Relaxed structures from a DFT study of the etch step (*O)2SiCl2 + HCl(g) → (*O)SiCl3 + *OH (HCl breaking the Si-O back bond; once the site has reacted with 1 HCl) on amorphous SiO2 with 4.1 OH per nm²

They can include metastable forms, forms that only their symmetry keeps from distorting, and reference structures, such as a clean host or a free molecule. Many lattices were held, and may come from another functional. Learned potentials proposed many of the starting structures, and made any amorphous part.

A slab (3 Cl, 13 H, 59 O and 29 Si atoms), relaxed in r2SCAN+rVV10 with the first 34 atoms held:
104
Lattice="12.0481 0 0 -0.1842 12.0409 0 0 0 25" pbc="T T F"
H 6.495 8.504 6
H 1.397 2.37 6.221
H 5.891 4.253 6.189
H 11.44 11.547 6.235
O 0.269 11.591 6.618
O 0.771 2.226 6.933
O 8.161 3.645 7.092
H 10.633 4.226 7.212
Si 6.606 3.958 7.436
Si 6.571 8.685 7.449
Si 0.771 0.764 7.654
O 7.192 10.182 7.744
H 2.94 4.14 7.884
Si 9.444 3.98 8.027
O 5.941 2.668 8.148
O 7.549 7.546 8.092
O 5.076 8.57 8.086
O 2.237 0.405 8.21
O 6.488 5.182 8.481
O 9.145 0.083 8.704
O 11.695 0.874 8.784
O 9.067 5.368 8.81
O 3.884 10.753 8.875
O 9.703 2.679 8.951
Si 7.654 6.183 8.968
Si 7.948 10.878 9.001
Si 3.326 0.06 9.347
Si 10.2 1.178 9.301
Si 4.285 9.267 9.312
O 8.806 9.659 9.647
O 2.968 8.441 9.835
O 6.863 11.426 10.101
O 5.329 9.28 10.562
O 2.308 11.819 10.685
Si 2.943 4.269 9.351
O 2.964 5.867 9.496
Si 5.346 2.521 9.65
O 4.482 1.15 9.66
O 4.313 3.706 9.999
O 1.711 3.577 10.186
O 7.34 6.47 10.525
Si 2.868 7.023 10.591
O 6.577 2.676 10.689
O 10.27 1.043 10.906
Si 9.267 9.521 11.197
O 1.454 6.798 11.355
O 10.817 9.893 11.392
O 4.17 7.038 11.572
Si 1.285 3.246 11.73
Si 7.148 11.53 11.71
O 11.723 3.06 11.808
O 9.012 8.036 11.752
O 9.044 3.149 11.908
Si 7.684 7.132 11.95
Si 4.989 8.413 11.92
Si 10.371 2.197 12.045
Si 7.526 2.542 11.998
O 7.778 0.96 12.142
O 8.377 10.549 12.067
Si 2.057 0.272 12.152
O 2.043 1.897 12.247
O 0.363 11.778 12.31
O 6.438 8.024 12.505
O 1.698 4.525 12.668
Si 11.646 10.407 12.671
O 5.95 11.183 12.746
Si 1.224 6.078 12.792
O 4.007 9.239 12.895
O 7.997 6.038 13.081
O 0.603 9.21 13.072
O 6.76 3.075 13.318
O 2.795 11.607 13.281
O 11.748 6.132 13.362
O 10.396 1.479 13.493
O 2.049 7.042 13.832
H 7.242 3.653 13.943
O 10.679 10.866 13.905
Si 3.447 10.293 13.988
Si 1.298 8.421 14.317
H 6.581 1.462 14.399
Si 6.102 11.246 14.396
Si 10.821 0.332 14.536
Si 8.247 6.229 14.678
O 6.707 0.66 14.936
Si 11.296 6.556 14.887
O 9.724 6.86 14.919
O 2.364 9.483 14.914
O 7.172 10.134 14.933
O 4.648 10.777 14.943
H 8.087 10.435 14.985
O 0.198 0.792 15.16
O 8.109 4.683 15.176
O 0.106 7.902 15.297
H 7.137 8.116 15.253
O 7.158 7.158 15.41
O 9.675 0.215 15.7
H 0.532 0.329 15.934
O 11.536 5.355 15.949
H 8.437 4.39 16.031
H 0.38 5.071 16.159
Si 9.461 0.524 17.259
Cl 9.124 2.502 17.587
Cl 7.743 11.487 17.982
Cl 11.154 0.024 18.279

A slab (3 Cl, 13 H, 59 O and 29 Si atoms), relaxed in r2SCAN+rVV10 with the first 34 atoms held:
104
Lattice="12.0481 0 0 -0.1842 12.0409 0 0 0 25" pbc="T T F"
H 6.495 8.504 6
H 1.397 2.37 6.221
H 5.891 4.253 6.189
H 11.44 11.547 6.235
O 0.269 11.591 6.618
O 0.771 2.226 6.933
O 8.161 3.645 7.092
H 10.633 4.226 7.212
Si 6.606 3.958 7.436
Si 6.571 8.685 7.449
Si 0.771 0.764 7.654
O 7.192 10.182 7.744
H 2.94 4.14 7.884
Si 9.444 3.98 8.027
O 5.941 2.668 8.148
O 7.549 7.546 8.092
O 5.076 8.57 8.086
O 2.237 0.405 8.21
O 6.488 5.182 8.481
O 9.145 0.083 8.704
O 11.695 0.874 8.784
O 9.067 5.368 8.81
O 3.884 10.753 8.875
O 9.703 2.679 8.951
Si 7.654 6.183 8.968
Si 7.948 10.878 9.001
Si 3.326 0.06 9.347
Si 10.2 1.178 9.301
Si 4.285 9.267 9.312
O 8.806 9.659 9.647
O 2.968 8.441 9.835
O 6.863 11.426 10.101
O 5.329 9.28 10.562
O 2.308 11.819 10.685
Si 2.942 4.27 9.348
O 2.973 5.87 9.49
Si 5.339 2.519 9.642
O 4.482 1.147 9.654
O 4.309 3.703 10
O 1.705 3.589 10.175
O 7.346 6.461 10.531
Si 2.859 7.021 10.585
O 6.585 2.666 10.657
O 10.256 1.04 10.905
Si 9.275 9.535 11.197
O 1.445 6.803 11.343
O 10.824 9.889 11.404
O 4.16 7.039 11.573
Si 1.276 3.255 11.719
Si 7.157 11.551 11.715
O 11.713 3.077 11.78
O 9.001 8.053 11.76
O 9.041 3.149 11.886
Si 4.975 8.409 11.914
Si 10.371 2.205 12.035
Si 7.516 2.566 11.975
Si 7.708 7.109 11.952
Si 2.041 0.28 12.145
O 8.397 10.58 12.057
O 7.73 0.985 12.182
O 2.027 1.903 12.222
O 0.346 11.793 12.29
O 6.434 7.993 12.505
O 1.693 4.533 12.655
Si 11.637 10.429 12.688
Si 1.222 6.085 12.784
O 5.99 11.136 12.766
O 4.048 9.243 12.932
O 8.035 6.039 13.095
O 0.603 9.236 13.088
O 6.741 3.261 13.21
O 2.763 11.588 13.267
O 11.748 6.14 13.357
O 10.405 1.504 13.484
O 2.047 7.057 13.816
H 7.311 3.657 13.908
H 6.864 8.908 13.943
O 10.678 10.895 13.918
Si 3.432 10.311 13.999
H 5.295 2.776 14.079
Si 1.295 8.429 14.32
Si 6.147 10.914 14.388
Si 10.807 0.363 14.551
Si 8.331 6.07 14.694
O 6.966 9.54 14.679
Cl 4.275 2.4 14.808
Si 11.329 6.537 14.9
O 2.369 9.48 14.925
O 4.629 10.831 14.946
O 8.34 4.473 15.022
O 9.749 6.806 14.961
O 7.123 0.077 15.116
O 0.196 0.807 15.158
O 0.11 7.902 15.3
O 7.181 6.797 15.553
O 9.694 0.336 15.725
H 7.194 7.759 15.663
H 0.563 0.315 15.896
H 8.4 4.135 15.922
O 11.623 5.331 15.938
H 0.466 4.989 16.045
Si 8.201 0.301 16.291
Cl 7.781 2.077 17.196
Cl 7.869 10.888 17.691

A slab (3 Cl, 13 H, 59 O and 29 Si atoms), relaxed in r2SCAN+rVV10 with the first 34 atoms held:
104
Lattice="12.0481 0 0 -0.1842 12.0409 0 0 0 25" pbc="T T F"
H 6.495 8.504 6
H 1.397 2.37 6.221
H 5.891 4.253 6.189
H 11.44 11.547 6.235
O 0.269 11.591 6.618
O 0.771 2.226 6.933
O 8.161 3.645 7.092
H 10.633 4.226 7.212
Si 6.606 3.958 7.436
Si 6.571 8.685 7.449
Si 0.771 0.764 7.654
O 7.192 10.182 7.744
H 2.94 4.14 7.884
Si 9.444 3.98 8.027
O 5.941 2.668 8.148
O 7.549 7.546 8.092
O 5.076 8.57 8.086
O 2.237 0.405 8.21
O 6.488 5.182 8.481
O 9.145 0.083 8.704
O 11.695 0.874 8.784
O 9.067 5.368 8.81
O 3.884 10.753 8.875
O 9.703 2.679 8.951
Si 7.654 6.183 8.968
Si 7.948 10.878 9.001
Si 3.326 0.06 9.347
Si 10.2 1.178 9.301
Si 4.285 9.267 9.312
O 8.806 9.659 9.647
O 2.968 8.441 9.835
O 6.863 11.426 10.101
O 5.329 9.28 10.562
O 2.308 11.819 10.685
Si 2.943 4.267 9.35
O 2.975 5.867 9.494
Si 5.344 2.516 9.644
O 4.481 1.146 9.654
O 4.309 3.698 10.001
O 1.703 3.591 10.179
O 7.345 6.462 10.531
O 6.596 2.653 10.644
Si 2.857 7.021 10.585
O 10.255 1.04 10.904
Si 9.271 9.533 11.199
O 1.442 6.803 11.343
O 10.818 9.889 11.414
O 4.153 7.043 11.579
Si 1.269 3.257 11.721
Si 7.162 11.559 11.714
O 11.709 3.067 11.788
O 9.002 8.049 11.76
O 9.032 3.15 11.889
Si 4.982 8.405 11.91
Si 10.356 2.204 12.038
Si 7.498 2.574 11.99
Si 7.713 7.1 11.955
Si 2.033 0.289 12.138
O 8.391 10.574 12.062
O 7.736 0.988 12.183
O 2.035 1.911 12.232
O 0.342 11.798 12.278
O 6.436 7.987 12.506
O 1.684 4.535 12.662
Si 11.638 10.435 12.691
Si 1.215 6.089 12.785
O 5.992 11.142 12.769
O 4.071 9.253 12.937
O 8.036 6.032 13.097
O 0.616 9.247 13.083
O 6.681 3.253 13.186
O 2.762 11.604 13.266
O 11.744 6.148 13.36
O 10.382 1.497 13.484
O 2.045 7.061 13.816
H 7.207 3.612 13.925
O 10.702 10.902 13.935
H 6.819 8.881 13.951
Si 3.426 10.315 13.98
Si 1.294 8.434 14.319
Si 6.149 10.912 14.384
Si 10.827 0.378 14.557
Si 8.334 6.059 14.696
O 6.907 9.512 14.691
Si 11.318 6.551 14.901
O 2.38 9.481 14.917
O 4.612 10.882 14.939
O 8.369 4.468 15.038
O 9.739 6.827 14.957
O 7.133 0.053 15.134
O 0.21 0.87 15.119
O 0.106 7.914 15.297
O 7.174 6.776 15.553
O 9.716 0.339 15.735
H 7.189 7.736 15.674
H 0.729 0.391 15.774
H 8.48 4.155 15.941
O 11.602 5.348 15.944
H 0.429 4.962 16.023
Si 8.226 0.277 16.301
H 3.591 11.856 16.375
Cl 2.854 0.331 17.119
Cl 7.776 2.037 17.22
Cl 7.903 10.843 17.68

A slab (3 Cl, 13 H, 59 O and 29 Si atoms), relaxed in r2SCAN+rVV10 with the first 34 atoms held:
104
Lattice="12.0481 0 0 -0.1842 12.0409 0 0 0 25" pbc="T T F"
H 6.495 8.504 6
H 1.397 2.37 6.221
H 5.891 4.253 6.189
H 11.44 11.547 6.235
O 0.269 11.591 6.618
O 0.771 2.226 6.933
O 8.161 3.645 7.092
H 10.633 4.226 7.212
Si 6.606 3.958 7.436
Si 6.571 8.685 7.449
Si 0.771 0.764 7.654
O 7.192 10.182 7.744
H 2.94 4.14 7.884
Si 9.444 3.98 8.027
O 5.941 2.668 8.148
O 7.549 7.546 8.092
O 5.076 8.57 8.086
O 2.237 0.405 8.21
O 6.488 5.182 8.481
O 9.145 0.083 8.704
O 11.695 0.874 8.784
O 9.067 5.368 8.81
O 3.884 10.753 8.875
O 9.703 2.679 8.951
Si 7.654 6.183 8.968
Si 7.948 10.878 9.001
Si 3.326 0.06 9.347
Si 10.2 1.178 9.301
Si 4.285 9.267 9.312
O 8.806 9.659 9.647
O 2.968 8.441 9.835
O 6.863 11.426 10.101
O 5.329 9.28 10.562
O 2.308 11.819 10.685
Si 2.95 4.267 9.349
O 2.974 5.867 9.495
Si 5.346 2.515 9.644
O 4.48 1.148 9.655
O 4.318 3.703 10.001
O 1.713 3.584 10.177
O 7.345 6.462 10.53
O 6.601 2.647 10.643
Si 2.858 7.021 10.586
O 10.258 1.043 10.905
Si 9.274 9.531 11.197
O 1.443 6.804 11.346
O 10.823 9.884 11.403
O 4.156 7.042 11.578
Si 1.275 3.255 11.718
Si 7.165 11.557 11.714
O 11.713 3.08 11.771
O 9 8.05 11.763
O 9.034 3.152 11.892
Si 4.976 8.41 11.913
Si 10.364 2.214 12.03
Si 7.501 2.571 11.989
Si 7.707 7.103 11.954
Si 2.04 0.282 12.144
O 8.397 10.576 12.058
O 7.744 0.985 12.186
O 2.03 1.906 12.237
O 0.348 11.791 12.29
O 6.433 7.992 12.507
O 1.691 4.533 12.659
Si 11.634 10.429 12.687
Si 1.217 6.086 12.786
O 5.997 11.138 12.767
O 4.053 9.25 12.933
O 8.028 6.033 13.097
O 0.601 9.239 13.092
O 6.681 3.248 13.185
O 2.77 11.602 13.27
O 11.744 6.139 13.358
O 10.418 1.514 13.479
O 2.042 7.057 13.82
H 7.203 3.611 13.923
H 6.863 8.898 13.937
O 10.672 10.902 13.911
Si 3.43 10.314 13.998
Si 1.291 8.431 14.325
Si 6.147 10.902 14.383
Si 10.827 0.374 14.538
Si 8.327 6.058 14.695
O 6.954 9.524 14.68
Si 11.321 6.54 14.9
O 2.372 9.479 14.925
O 4.627 10.846 14.942
O 8.351 4.468 15.045
O 9.741 6.81 14.957
O 7.119 0.054 15.14
O 0.21 0.798 15.164
O 0.107 7.899 15.302
O 7.176 6.784 15.557
H 7.178 7.747 15.649
O 9.707 0.348 15.715
H 0.486 0.301 15.945
H 8.469 4.163 15.95
O 11.614 5.337 15.944
H 0.468 5.069 16.128
Si 8.221 0.286 16.284
Cl 7.779 2.022 17.244
H 10.589 10.639 17.462
Cl 11.866 10.582 17.611
Cl 7.978 10.827 17.663

A slab (3 Cl, 13 H, 59 O and 29 Si atoms), relaxed in r2SCAN+rVV10 with the first 34 atoms held:
104
Lattice="12.0481 0 0 -0.1842 12.0409 0 0 0 25" pbc="T T F"
H 6.495 8.504 6
H 1.397 2.37 6.221
H 5.891 4.253 6.189
H 11.44 11.547 6.235
O 0.269 11.591 6.618
O 0.771 2.226 6.933
O 8.161 3.645 7.092
H 10.633 4.226 7.212
Si 6.606 3.958 7.436
Si 6.571 8.685 7.449
Si 0.771 0.764 7.654
O 7.192 10.182 7.744
H 2.94 4.14 7.884
Si 9.444 3.98 8.027
O 5.941 2.668 8.148
O 7.549 7.546 8.092
O 5.076 8.57 8.086
O 2.237 0.405 8.21
O 6.488 5.182 8.481
O 9.145 0.083 8.704
O 11.695 0.874 8.784
O 9.067 5.368 8.81
O 3.884 10.753 8.875
O 9.703 2.679 8.951
Si 7.654 6.183 8.968
Si 7.948 10.878 9.001
Si 3.326 0.06 9.347
Si 10.2 1.178 9.301
Si 4.285 9.267 9.312
O 8.806 9.659 9.647
O 2.968 8.441 9.835
O 6.863 11.426 10.101
O 5.329 9.28 10.562
O 2.308 11.819 10.685
Si 2.95 4.269 9.349
O 2.962 5.867 9.492
Si 5.343 2.518 9.643
O 4.48 1.15 9.656
O 4.322 3.71 10
O 1.723 3.569 10.175
O 7.353 6.46 10.525
Si 2.858 7.021 10.587
O 6.59 2.645 10.659
O 10.264 1.042 10.906
Si 9.262 9.526 11.199
O 1.441 6.803 11.345
O 10.799 9.922 11.414
O 4.16 7.031 11.568
Si 1.289 3.246 11.718
Si 7.144 11.558 11.71
O 11.724 3.075 11.772
O 9.008 8.045 11.767
O 9.047 3.158 11.883
Si 4.99 8.396 11.915
Si 10.377 2.213 12.031
Si 7.528 2.558 11.974
Si 7.698 7.108 11.951
O 8.341 10.53 12.082
Si 2.06 0.268 12.158
O 7.784 0.977 12.164
O 2.033 1.894 12.241
O 0.364 11.785 12.326
O 6.437 7.983 12.492
O 1.694 4.53 12.652
Si 11.62 10.439 12.705
Si 1.212 6.079 12.783
O 5.957 11.211 12.762
O 4.04 9.235 12.909
O 8.045 6.016 13.068
O 0.558 9.227 13.11
O 6.738 3.222 13.215
O 11.733 6.131 13.348
O 2.8 11.584 13.273
O 10.418 1.532 13.491
O 2.028 7.051 13.821
H 7.284 3.658 13.909
O 10.627 10.91 13.91
Si 3.441 10.281 13.997
H 5.261 2.78 14.114
H 7.846 9.673 14.056
Si 1.278 8.423 14.328
Si 6.136 11.008 14.381
Si 10.751 0.366 14.562
Si 8.285 6.101 14.673
O 7.106 9.724 14.678
Cl 4.249 2.477 14.884
Si 11.322 6.524 14.894
O 2.368 9.462 14.916
O 9.739 6.767 14.955
O 4.658 10.744 14.958
O 6.982 0.261 15.104
O 8.23 4.52 15.065
O 0.138 0.61 15.267
O 0.098 7.885 15.313
H 7.057 7.873 15.337
O 7.151 6.915 15.465
H 0.358 1.486 15.592
O 9.567 0.377 15.664
O 11.692 5.316 15.915
H 8.231 4.204 15.974
Si 8.091 0.419 16.269
H 0.475 5.373 16.391
Cl 7.777 2.199 17.212
Cl 7.713 11.02 17.676

A slab (3 Cl, 13 H, 59 O and 29 Si atoms), relaxed in r2SCAN+rVV10 with the first 34 atoms held:
104
Lattice="12.0481 0 0 -0.1842 12.0409 0 0 0 25" pbc="T T F"
H 6.495 8.504 6
H 1.397 2.37 6.221
H 5.891 4.253 6.189
H 11.44 11.547 6.236
O 0.269 11.59 6.618
O 0.771 2.226 6.933
O 8.161 3.645 7.092
H 10.634 4.226 7.212
Si 6.606 3.958 7.436
Si 6.571 8.685 7.449
Si 0.771 0.764 7.654
O 7.192 10.182 7.744
H 2.94 4.14 7.884
Si 9.444 3.98 8.027
O 5.941 2.668 8.148
O 7.549 7.546 8.092
O 5.076 8.57 8.086
O 2.237 0.405 8.21
O 6.488 5.182 8.481
O 9.145 0.083 8.704
O 11.695 0.874 8.784
O 9.067 5.368 8.81
O 3.884 10.753 8.875
O 9.703 2.679 8.951
Si 7.654 6.183 8.968
Si 7.948 10.878 9
Si 3.326 0.06 9.346
Si 10.2 1.178 9.301
Si 4.285 9.267 9.312
O 8.806 9.659 9.647
O 2.968 8.441 9.835
O 6.863 11.426 10.101
O 5.329 9.28 10.562
O 2.308 11.819 10.685
Si 2.942 4.268 9.352
O 2.965 5.866 9.496
Si 5.346 2.521 9.649
O 4.483 1.149 9.661
O 4.312 3.704 10.002
O 1.71 3.577 10.188
O 7.346 6.469 10.527
Si 2.87 7.022 10.592
O 6.584 2.678 10.68
O 10.267 1.042 10.906
Si 9.271 9.524 11.195
O 1.456 6.796 11.355
O 10.824 9.89 11.378
O 4.174 7.036 11.571
Si 1.284 3.245 11.732
Si 7.15 11.53 11.711
O 11.723 3.054 11.814
O 9.014 8.041 11.755
O 9.046 3.146 11.915
Si 4.991 8.413 11.92
Si 10.371 2.191 12.049
Si 7.525 2.546 11.993
Si 7.688 7.134 11.951
O 7.769 0.964 12.146
O 8.388 10.559 12.062
Si 2.058 0.272 12.152
O 2.046 1.897 12.248
O 0.365 11.777 12.31
O 6.44 8.025 12.504
O 1.696 4.523 12.671
Si 11.653 10.4 12.659
Si 1.224 6.077 12.791
O 5.958 11.172 12.75
O 4.005 9.237 12.894
O 8.002 6.044 13.088
O 0.617 9.208 13.056
O 6.744 3.094 13.299
O 2.796 11.606 13.281
O 11.746 6.133 13.358
O 10.396 1.466 13.495
O 2.047 7.038 13.836
H 7.214 3.674 13.931
O 10.684 10.845 13.895
Si 3.447 10.291 13.987
Si 1.299 8.422 14.31
H 6.526 1.502 14.354
Si 6.092 11.276 14.4
Si 10.81 0.306 14.529
Si 8.238 6.245 14.686
O 6.644 0.714 14.911
Si 11.303 6.554 14.887
O 9.728 6.835 14.939
O 2.361 9.484 14.913
O 4.648 10.772 14.942
O 7.193 10.215 14.975
H 8.08 10.577 15.097
O 0.172 0.769 15.183
O 8.047 4.708 15.2
O 0.098 7.913 15.285
H 7.18 8.169 15.251
O 7.167 7.21 15.398
O 9.649 0.175 15.684
H 0.548 0.24 15.893
O 11.577 5.359 15.948
H 8.297 4.434 16.086
H 0.428 5.078 16.131
Si 9.543 0.637 17.224
Cl 9.746 2.654 17.372
Cl 7.793 0.04 18.007
Cl 10.88 11.825 18.275
